Relaxed surfaces of TiSbTe (P4/nmm)

Miller indices refer to the conventional cell with roughly a = 4.0 Å, c = 8.2 Å. A slab's termination, or an adsorbate's site, needn't be the most stable one. Unless it was free, the lattice is the bulk crystal's, which may come from another functional.

A (211) slab (24 Sb, 24 Te and 24 Ti atoms), relaxed in r2SCAN:
72
Lattice="9.1883 0 0 -2.1215 16.744 0 0 0 25.3167" pbc="T T F"
Sb 6.798 0.803 7.674
Te 8.206 5.962 7.661
Sb 1.143 9.175 7.674
Te 2.551 14.334 7.661
Sb 4.027 0.968 8.386
Sb 7.561 9.34 8.386
Sb 1.07 1.54 8.549
Sb 4.603 9.912 8.549
Ti 8.084 3.285 8.654
Ti 5.755 7.113 8.727
Ti 2.429 11.657 8.654
Ti 0.1 15.485 8.727
Te 5.517 4.199 8.975
Te -0.138 12.571 8.975
Te 2.922 6.265 9.329
Te 6.455 14.637 9.329
Ti 0.27 7.356 9.926
Ti 3.803 15.728 9.926
Ti 2.998 3.312 10.07
Ti 6.532 11.684 10.07
Sb 7.772 1.223 10.433
Sb 2.117 9.595 10.433
Te 0.155 4.539 10.715
Te 3.689 12.911 10.715
Sb 4.841 1.328 11.239
Sb -0.814 9.7 11.239
Te 6.491 6.618 11.261
Te 0.836 14.99 11.261
Ti 6.535 3.66 11.738
Ti 0.88 12.032 11.738
Ti 3.629 7.612 11.905
Ti -2.026 15.984 11.905
Sb 1.929 1.453 11.991
Sb 5.463 9.825 11.991
Te 3.776 4.754 12.463
Te 7.309 13.126 12.463
Te 0.963 6.987 12.854
Te 4.496 15.359 12.854
Sb 8.464 1.916 13.325
Sb 2.809 10.288 13.325
Ti 1.109 4.13 13.411
Ti 4.643 12.502 13.411
Ti 7.392 8.081 13.579
Ti 1.737 16.453 13.579
Sb 5.552 2.041 14.078
Te 7.435 5.123 14.056
Sb -0.103 10.413 14.078
Te 1.781 13.495 14.056
Te 4.583 7.202 14.602
Te -1.072 15.574 14.602
Sb 2.621 2.146 14.884
Sb 6.155 10.518 14.884
Ti 7.395 0.057 15.246
Ti 1.74 8.429 15.246
Ti 4.468 4.385 15.39
Ti -1.186 12.757 15.39
Te 1.817 5.476 15.987
Te 5.35 13.848 15.987
Te -0.779 7.542 16.342
Te 2.755 15.914 16.342
Ti 8.172 4.629 16.59
Ti 2.517 13.001 16.59
Ti 2.31 0.085 16.663
Ti 5.843 8.457 16.663
Sb 0.135 1.829 16.767
Sb 3.668 10.201 16.767
Sb 6.366 2.401 16.93
Sb 0.711 10.773 16.93
Sb 3.595 2.566 17.642
Sb 7.129 10.938 17.642
Te 5.72 5.779 17.655
Te 0.066 14.151 17.655

A (201) slab (24 Sb, 24 Te and 24 Ti atoms), relaxed in r2SCAN:
72
Lattice="8.1294 0 0 -0.1421 16.8773 0 0 0 27.1549" pbc="T T F"
Sb 0.903 16.422 7.146
Sb 4.967 16.422 7.146
Te 0.981 5.943 8.522
Te 5.045 5.943 8.522
Ti 2.935 15.326 8.681
Ti 7 15.326 8.681
Te 2.958 12.535 8.896
Te 7.023 12.535 8.896
Sb 3.04 1.182 9.055
Sb 7.104 1.182 9.055
Sb 0.956 9.059 9.095
Sb 5.02 9.059 9.095
Ti 0.998 3.291 9.604
Ti 5.063 3.291 9.604
Ti 3.005 7.2 10.222
Ti 7.07 7.2 10.222
Te 0.907 14.928 10.625
Te 4.972 14.928 10.625
Ti 0.935 12.029 10.939
Ti 5 12.029 10.939
Te 3.026 4.468 11.113
Te 7.091 4.468 11.113
Sb 2.984 9.875 11.167
Sb 7.049 9.875 11.167
Sb 1.021 1.348 11.537
Sb 5.086 1.348 11.537
Ti 2.926 16.286 12.258
Ti 6.991 16.286 12.258
Te 0.978 6.862 12.377
Te 5.042 6.862 12.377
Te 2.948 13.349 12.807
Te 7.013 13.349 12.807
Ti 1 3.928 13.234
Ti 5.065 3.928 13.234
Sb 0.948 10.35 13.39
Sb 5.012 10.35 13.39
Sb 3.046 1.891 13.765
Sb 7.111 1.891 13.765
Ti 2.993 8.314 13.921
Ti 7.058 8.314 13.921
Te 0.903 15.77 14.348
Te 4.968 15.77 14.348
Te 3.016 5.38 14.778
Te 7.081 5.38 14.778
Ti 0.925 12.833 14.897
Ti 4.99 12.833 14.897
Sb 2.973 10.893 15.618
Sb 7.037 10.893 15.618
Sb 1.009 2.367 15.988
Sb 5.074 2.367 15.988
Te 0.967 7.773 16.042
Te 5.032 7.773 16.042
Ti 3.058 0.213 16.216
Ti 7.123 0.213 16.216
Te 2.944 14.191 16.53
Te 7.009 14.191 16.53
Ti 0.989 5.042 16.933
Ti 5.053 5.042 16.933
Ti 2.995 8.951 17.551
Ti 7.06 8.951 17.551
Sb 3.038 3.182 18.06
Sb 7.103 3.182 18.06
Sb 0.954 11.059 18.1
Sb 5.019 11.059 18.1
Te 0.893 16.584 18.259
Te 4.958 16.584 18.259
Ti 0.916 13.793 18.474
Ti 4.981 13.793 18.474
Te 3.013 6.299 18.633
Te 7.078 6.299 18.633
Sb 2.949 12.697 20.009
Sb 7.013 12.697 20.009
